Relaxed surfaces of Ir2Sn3 (P63/mmc)

Miller indices refer to the conventional cell with roughly a = 4.3 Å, c = 12.9 Å. A slab's termination, or an adsorbate's site, needn't be the most stable one. Unless it was free, the lattice is the bulk crystal's, which may come from another functional.

A (0001) slab (4 Ir and 6 Sn atoms), relaxed in RPBE:
10
Lattice="4.3044 0 0 -2.1522 3.7277 0 0 0 25.963" pbc="T T F"
Sn 2.152 1.243 7.254
Ir 0 2.485 8.236
Sn 0 0 9.614
Ir 0 2.485 11.019
Sn 2.152 1.243 12.061
Sn 0 2.485 13.902
Ir 2.152 1.243 14.944
Sn 0 0 16.35
Ir 2.152 1.243 17.727
Sn 0 2.485 18.709

A (0001) slab with O added as an adsorbate (12 Ir, 1 O and 18 Sn atoms), relaxed in RPBE with the first 15 atoms held:
31
Lattice="0 7.4554 0 -6.4565 3.7277 0 0 0 25.963" pbc="T T F"
Sn -2.152 1.243 6.004
Sn -4.304 4.97 6.004
Sn 0 4.97 6.004
Ir -4.304 2.485 6.986
Ir 0 2.485 6.986
Ir -2.152 6.213 6.986
Sn 0 0 8.364
Sn -2.152 3.728 8.364
Sn -4.304 7.455 8.364
Ir -4.304 2.485 9.769
Ir 0 2.485 9.769
Ir -2.152 6.213 9.769
Sn -2.152 1.243 10.811
Sn -4.304 4.97 10.811
Sn 0 4.97 10.811
Sn -4.304 2.491 12.644
Sn -6.456 6.213 12.643
Sn -2.147 6.211 12.644
Ir -2.151 1.243 13.707
Ir -4.303 4.974 13.68
Ir -6.453 8.697 13.68
Sn -2.154 3.677 15.107
Sn -4.249 7.487 15.096
Sn -0.045 7.479 15.107
Ir -0.009 4.949 16.452
Ir -4.327 4.973 16.452
Ir -2.162 8.692 16.601
Sn -2.165 6.094 17.428
Sn -4.414 9.989 17.428
Sn -6.255 6.329 17.66
O -1.429 1.66 18.456

A (0001) slab with O added as an adsorbate (12 Ir, 1 O and 18 Sn atoms), relaxed in RPBE with the first 15 atoms held:
31
Lattice="0 7.4554 0 -6.4565 3.7277 0 0 0 25.963" pbc="T T F"
Sn -2.152 1.243 6.004
Sn -4.304 4.97 6.004
Sn 0 4.97 6.004
Ir -4.304 2.485 6.986
Ir 0 2.485 6.986
Ir -2.152 6.213 6.986
Sn 0 0 8.364
Sn -2.152 3.728 8.364
Sn -4.304 7.455 8.364
Ir -4.304 2.485 9.769
Ir 0 2.485 9.769
Ir -2.152 6.213 9.769
Sn -2.152 1.243 10.811
Sn -4.304 4.97 10.811
Sn 0 4.97 10.811
Sn -0.001 2.47 12.64
Sn -2.141 6.219 12.646
Sn -4.318 9.947 12.64
Ir -0.003 4.948 13.688
Ir -4.293 4.977 13.678
Ir -2.173 8.706 13.688
Sn -2.159 3.747 15.094
Sn -4.291 7.439 15.094
Sn -0.009 7.45 15.102
Ir -2.213 1.323 16.504
Ir -4.219 5.019 16.455
Ir -6.417 8.605 16.504
Sn -2.031 6.283 17.381
Sn -0.057 2.385 17.618
Sn -4.42 9.941 17.618
O -5.045 4.543 18.329

A (0001) slab with O added as an adsorbate (12 Ir, 1 O and 18 Sn atoms), relaxed in RPBE with the first 15 atoms held:
31
Lattice="0 7.4554 0 -6.4565 3.7277 0 0 0 25.963" pbc="T T F"
Sn -2.152 1.243 6.004
Sn -4.304 4.97 6.004
Sn 0 4.97 6.004
Ir -4.304 2.485 6.986
Ir 0 2.485 6.986
Ir -2.152 6.213 6.986
Sn 0 0 8.364
Sn -2.152 3.728 8.364
Sn -4.304 7.455 8.364
Ir -4.304 2.485 9.769
Ir 0 2.485 9.769
Ir -2.152 6.213 9.769
Sn -2.152 1.243 10.811
Sn -4.304 4.97 10.811
Sn 0 4.97 10.811
Sn -0.01 2.491 12.643
Sn -2.142 6.218 12.643
Sn -4.304 9.929 12.643
Ir -2.152 1.243 13.71
Ir -4.304 4.97 13.653
Ir 0 4.97 13.71
Sn -6.432 3.742 15.106
Sn -2.177 3.742 15.106
Sn -4.304 7.427 15.106
Ir -2.152 1.243 16.513
Ir -4.304 4.97 16.47
Ir 0 4.97 16.513
Sn -0.091 2.538 17.568
Sn -2.061 6.266 17.568
Sn -4.304 9.835 17.568
O -4.304 4.97 18.437

A (0001) slab with CO added as an adsorbate (1 C, 12 Ir, 1 O and 18 Sn atoms), relaxed in RPBE with the first 15 atoms held:
32
Lattice="0 7.4554 0 -6.4565 3.7277 0 0 0 25.963" pbc="T T F"
Sn -2.152 1.243 6.004
Sn -4.304 4.97 6.004
Sn 0 4.97 6.004
Ir -4.304 2.485 6.986
Ir 0 2.485 6.986
Ir -2.152 6.213 6.986
Sn 0 0 8.364
Sn -2.152 3.728 8.364
Sn -4.304 7.455 8.364
Ir -4.304 2.485 9.769
Ir 0 2.485 9.769
Ir -2.152 6.213 9.769
Sn -2.152 1.243 10.811
Sn -4.304 4.97 10.811
Sn 0 4.97 10.811
Sn -4.304 2.501 12.644
Sn -6.443 6.206 12.644
Sn -2.166 6.206 12.644
Ir -2.152 1.243 13.687
Ir 0 4.971 13.687
Ir -4.304 4.971 13.848
Sn -6.435 3.741 15.045
Sn -2.173 3.741 15.045
Sn -4.304 7.431 15.045
Ir -2.152 1.243 16.439
Ir 0 4.971 16.439
Ir -4.304 4.971 16.79
Sn -0.166 2.582 17.403
Sn -1.986 6.309 17.403
Sn -4.304 9.749 17.402
C -4.304 4.971 18.645
O -4.304 4.972 19.823
